Relaxed structures: MgPSe3 on In2Se3-oct

In the stack, the two sheets are strained by up to about 3% to share a cell.

The stack (In18Mg8P8Se51), relaxed in r2SCAN+rVV10:
85
Lattice="12.4442 0 0 -6.2221 10.777 0 0 0 27.6968" pbc="T T F"
Se 4.149 -0.001 7.057
Se 2.074 3.592 7.059
Se 6.222 3.589 7.056
Se 10.368 3.593 7.056
Se -4.147 7.181 7.059
Se 0 7.181 7.058
Se 4.147 7.182 7.056
Se 2.073 10.776 7.059
Se 6.222 10.774 7.055
In -0.003 2.392 8.235
In 4.149 2.393 8.236
In 8.296 2.394 8.235
In -2.073 5.984 8.238
In 2.075 5.987 8.238
In 6.22 5.985 8.234
In -4.148 9.579 8.236
In -0.002 9.578 8.237
In 4.149 9.577 8.236
Se -0.002 2.391 10.755
Se 4.148 2.393 10.757
Se 8.298 2.394 10.757
Se -2.072 5.986 10.76
Se 2.073 5.987 10.76
Se 6.22 5.985 10.754
Se -4.148 9.578 10.758
Se -0.001 9.576 10.757
Se 4.149 9.577 10.758
In 2.076 1.187 12.417
In 6.217 1.201 12.407
In 10.375 1.2 12.418
In -0.007 4.789 12.413
In 4.154 4.791 12.408
In 8.295 4.781 12.408
In -2.072 8.385 12.414
In 2.077 8.375 12.413
In 6.214 8.383 12.417
Se 0.003 0 13.691
Se 4.153 0 13.69
Se -2.074 3.593 13.692
Se 2.069 3.588 13.66
Se 6.224 3.593 13.687
Se 0.001 7.184 13.687
Se 4.15 7.182 13.691
Se 8.29 7.178 13.661
Se 2.067 10.773 13.661
Se 2.391 0.193 17.236
Se -0.745 1.966 17.227
Se 5.467 1.96 17.23
Se 8.617 3.741 17.222
Se -0.708 5.578 17.228
Se 5.51 5.584 17.225
Se 2.347 7.362 17.231
Se -0.713 9.127 17.23
Se 5.507 9.126 17.231
Se 8.629 0.202 17.271
Se 2.408 3.744 17.274
Se -3.861 7.356 17.263
P 0.311 3.761 17.866
P 6.53 3.761 17.854
P 3.424 9.147 17.868
P -2.798 9.157 17.867
Mg 0.311 0.178 18.949
Mg 6.533 0.178 18.951
Mg 3.421 1.973 19.032
Mg 9.645 1.974 19.031
Mg -2.8 5.566 18.951
Mg 3.422 5.568 18.952
Mg 0.31 7.362 19.029
Mg 6.532 7.362 19.031
P 0.308 3.762 20.092
P 6.531 3.762 20.084
P 3.423 9.148 20.093
P -2.799 9.155 20.093
Se 4.484 0.17 20.734
Se 10.706 0.164 20.731
Se 1.328 1.945 20.733
Se 7.552 1.948 20.73
Se -1.777 3.788 20.73
Se 4.45 3.789 20.731
Se 1.367 5.556 20.731
Se 7.592 5.554 20.727
Se -1.778 7.337 20.73
Se 4.443 7.331 20.733
Se -4.883 9.178 20.73
Se 1.338 9.175 20.73
